Relaxed structures: Fm-3m TbAs(100) on Fm-3m CaO(100)

5 cells of TbAs(100) on 8 of CaO(100), with [031] along [001]; the film is strained by +4.1% and +4.1% in the plane and −1.1% along its normal. The learned potential PET-MAD placed the film on the substrate, for up to three pairs of terminations. DFT then relaxed up to 6 Å on each side of the interface, with the rest of the substrate held and the rest of the film rigid, and the same atoms of each slab alone.

The interface (20 As, 64 Ca, 64 O and 20 Tb atoms), relaxed in r2SCAN+rVV10:
168
Lattice="6.7783 6.7783 0 -6.7783 6.7783 0 0 0 43.2" pbc="T T F"
O -0.001 3.386 7.388
Ca -1.694 5.081 7.358
Ca 1.696 5.081 7.358
O -3.39 6.775 7.388
O -0.001 6.775 7.388
O 3.389 6.775 7.388
Ca -5.083 8.47 7.358
Ca -1.694 8.47 7.358
Ca 1.696 8.47 7.358
Ca 5.085 8.47 7.358
O -3.39 10.165 7.388
O -0.001 10.165 7.388
O 3.389 10.165 7.388
Ca -1.694 11.859 7.358
Ca 1.696 11.859 7.358
O -0.001 13.554 7.388
O -1.695 1.694 9.733
O 1.694 1.694 9.733
Ca -3.388 3.388 9.723
Ca 0.001 3.388 9.723
O -5.085 5.084 9.733
O -1.695 5.084 9.733
O 1.694 5.084 9.733
O 5.083 5.084 9.733
Ca -6.778 6.777 9.723
Ca -3.389 6.777 9.723
Ca 0.001 6.777 9.723
Ca 3.39 6.777 9.723
O -1.695 8.473 9.733
O 1.694 8.473 9.733
Ca -3.388 10.166 9.723
Ca 0.001 10.166 9.723
O 0 0 12.115
Ca -1.695 1.695 12.115
Ca 1.695 1.695 12.115
O -3.389 3.389 12.115
O 0 3.389 12.115
O 3.389 3.389 12.115
Ca -5.084 5.084 12.115
Ca -1.695 5.084 12.115
Ca 1.695 5.084 12.115
Ca 5.084 5.084 12.115
O -3.389 6.778 12.115
O 0 6.778 12.115
O 3.389 6.778 12.115
Ca -1.695 8.473 12.115
Ca 1.695 8.473 12.115
O 0 10.168 12.115
Ca 0 0 14.512
O -1.695 1.695 14.512
O 1.695 1.695 14.512
Ca -3.389 3.389 14.512
Ca 0 3.389 14.512
Ca 3.389 3.389 14.512
O -5.084 5.084 14.512
O -1.695 5.084 14.512
O 1.695 5.084 14.512
O 5.084 5.084 14.512
Ca -3.389 6.778 14.512
Ca 0 6.778 14.512
Ca 3.389 6.778 14.512
O -1.695 8.473 14.512
O 1.695 8.473 14.512
Ca 0 10.168 14.512
O 0 0 16.908
Ca -1.695 1.695 16.908
Ca 1.695 1.695 16.908
O -3.389 3.389 16.908
O 0 3.389 16.908
O 3.389 3.389 16.908
Ca -5.084 5.084 16.908
Ca -1.695 5.084 16.908
Ca 1.695 5.084 16.908
Ca 5.084 5.084 16.908
O -3.389 6.778 16.908
O 0 6.778 16.908
O 3.389 6.778 16.908
Ca -1.695 8.473 16.908
Ca 1.695 8.473 16.908
O 0 10.168 16.908
Ca 0 0 19.305
O -1.695 1.695 19.305
O 1.695 1.695 19.305
Ca -3.389 3.389 19.305
Ca 0 3.389 19.305
Ca 3.389 3.389 19.305
O -5.084 5.084 19.305
O -1.695 5.084 19.305
O 1.695 5.084 19.305
O 5.084 5.084 19.305
Ca -3.389 6.778 19.305
Ca 0 6.778 19.305
Ca 3.389 6.778 19.305
O -1.695 8.473 19.305
O 1.695 8.473 19.305
Ca 0 10.168 19.305
Ca 1.712 1.714 21.643
O -0.03 3.407 21.645
O -6.747 6.762 21.645
Ca 5.067 8.454 21.642
Ca -5.06 5.066 21.712
Ca -1.718 5.102 21.711
Ca 1.673 5.092 21.704
O -3.352 6.825 21.712
O 3.35 6.769 21.71
Ca -1.691 8.495 21.687
Ca 1.691 8.451 21.686
O 3.352 10.121 21.712
O -3.348 10.177 21.71
Ca -1.671 11.854 21.705
O -0.02 6.84 21.778
O 0.021 10.106 21.779
O 1.683 1.765 23.866
O 5.097 8.406 23.863
Ca -0.075 3.326 23.97
O 1.58 5.028 23.978
O -5.002 5.084 23.989
O -1.777 5.083 23.988
Ca -6.703 6.845 23.972
O -1.576 11.92 23.98
Ca -3.309 3.345 24.148
Ca 3.27 3.475 24.137
Ca 3.51 6.692 24.135
Ca -3.469 6.82 24.148
Ca -0.033 6.626 24.28
Ca 0.035 10.32 24.282
O 1.802 8.254 24.74
O -1.8 8.687 24.739
Tb 1.976 7.983 26.961
Tb -1.974 8.949 26.962
As -1.996 2.45 27.122
As 3.392 5.072 27.104
As -4.777 7.697 27.123
As -0.635 6.349 27.215
As 0.64 10.58 27.216
Tb 0.758 3.755 27.4
Tb -3.385 5.076 27.393
Tb 6.025 6.39 27.4
Tb 3.392 5.072 30.043
Tb -2.081 2.353 30.07
As 0.701 3.709 30.124
As -3.386 5.072 30.13
As 6.082 6.435 30.124
Tb -0.641 6.495 30.078
Tb -4.692 7.792 30.07
As 2.042 7.801 30.056
As -2.036 9.122 30.056
Tb 0.648 10.428 30.078
As -2.033 2.361 32.95
Tb 0.683 3.717 32.982
Tb -3.384 5.073 32.982
As 3.389 5.072 32.95
As -0.678 6.428 32.95
Tb 6.106 6.429 32.982
As -4.745 7.784 32.95
Tb 2.039 7.784 32.982
Tb -2.028 9.14 32.982
As 0.678 10.495 32.95
Tb -2.034 2.363 35.734
Tb 3.388 5.074 35.734
Tb -0.678 6.43 35.734
Tb -4.745 7.785 35.734
Tb 0.677 10.497 35.734
As 0.681 3.716 35.874
As -3.386 5.072 35.874
As 6.104 6.428 35.874
As 2.037 7.783 35.874
As -2.03 9.139 35.874

The strained slab of Fm-3m TbAs(100) alone (20 As and 20 Tb atoms), relaxed in r2SCAN+rVV10:
40
Lattice="6.7783 6.7783 0 -6.7783 6.7783 0 0 0 22.4" pbc="T T F"
As -2.029 2.357 6.856
As 3.393 5.069 6.856
As -0.674 6.424 6.856
As -4.741 7.78 6.856
As 0.682 10.492 6.856
Tb 0.678 3.715 7.002
Tb -3.389 5.07 7.002
Tb 6.101 6.426 7.002
Tb 2.034 7.782 7.002
Tb -2.033 9.137 7.002
Tb -2.029 2.357 9.746
Tb 3.393 5.068 9.746
Tb -0.674 6.424 9.746
Tb -4.741 7.779 9.746
Tb 0.682 10.491 9.746
As 0.68 3.714 9.789
As -3.386 5.07 9.789
As 6.103 6.426 9.789
As 2.036 7.781 9.789
As -2.031 9.137 9.789
As -2.031 2.354 12.62
As 3.392 5.065 12.62
As -0.675 6.421 12.62
As -4.742 7.777 12.62
As 0.68 10.488 12.62
Tb 0.686 3.71 12.652
Tb -3.381 5.066 12.652
Tb 6.109 6.422 12.652
Tb 2.042 7.777 12.652
Tb -2.025 9.133 12.652
Tb -2.032 2.356 15.404
Tb 3.391 5.067 15.404
Tb -0.676 6.423 15.404
Tb -4.743 7.778 15.404
Tb 0.68 10.49 15.404
As 0.684 3.709 15.544
As -3.383 5.065 15.544
As 6.106 6.421 15.544
As 2.04 7.776 15.544
As -2.027 9.132 15.544
